Relaxed point defects in AlIn2N3 (Imm2)

Each is one defect in a periodic cell, named by the atoms that it adds and removes. Nearby atoms may have rearranged, and its site needn't be the most stable one. Unless it was free, the lattice is the bulk crystal's, which may come from another functional.

One N vacancy (Al10In20N29), relaxed in r2SCAN+rVV10:
59
Lattice="8.3765 -5.0726 2.3932 0 10.1451 -4.7863 5.0259 5.0726 7.1795" pbc="T T T"
Al 1.676 5.068 -2.355
Al 5.037 5.064 -2.354
In 1.691 8.491 -2.351
In 5.031 8.489 -2.359
N 1.657 3.516 -1.276
N 5.027 3.52 -1.294
N 8.378 3.517 -1.283
N 1.7 6.617 -1.296
N 5.11 6.613 -1.289
N 5.023 10.153 -0.964
Al 3.343 -0.01 0.035
Al 6.706 -0.009 0.036
In 3.348 3.419 0.033
In 6.689 3.416 0.043
In 3.394 6.732 0.021
In 9.899 6.747 -0.04
In 6.843 6.755 -0.022
Al 3.346 10.16 0.009
Al 6.699 10.152 0.023
N 3.354 -1.552 1.099
N 6.722 -1.561 1.117
N 3.266 1.54 1.099
N 6.685 1.54 1.097
N 3.346 8.611 1.075
N 6.708 8.606 1.088
N 3.354 5.081 1.428
N 6.717 5.099 1.408
N 10.04 5.105 1.406
Al 5.026 15.002 2.261
In 4.983 1.647 2.402
In 8.382 1.653 2.405
Al 5.031 5.087 2.396
Al 8.38 5.085 2.41
In 5.026 8.483 2.401
In 8.377 8.498 2.43
In 5.024 11.765 2.42
In 8.379 11.796 2.426
In 8.377 -1.686 2.473
N 5.031 3.531 3.456
N 8.389 3.531 3.469
N 5.029 6.619 3.477
N 8.378 6.621 3.491
N 11.725 6.623 3.486
N 8.377 0.01 3.828
N 5.029 10.132 3.834
N 8.386 10.145 3.848
N 11.74 10.135 3.816
Al 10.056 0.011 4.807
In 3.34 3.385 4.762
In 6.712 3.39 4.769
In 10.057 3.418 4.809
In 6.698 6.738 4.802
In 10.051 6.721 4.822
N 10.039 -1.543 5.862
N 10.053 1.548 5.882
N 6.702 1.55 5.882
N 6.688 5.065 6.213
N 10.047 5.065 6.238
In 11.734 1.663 7.193
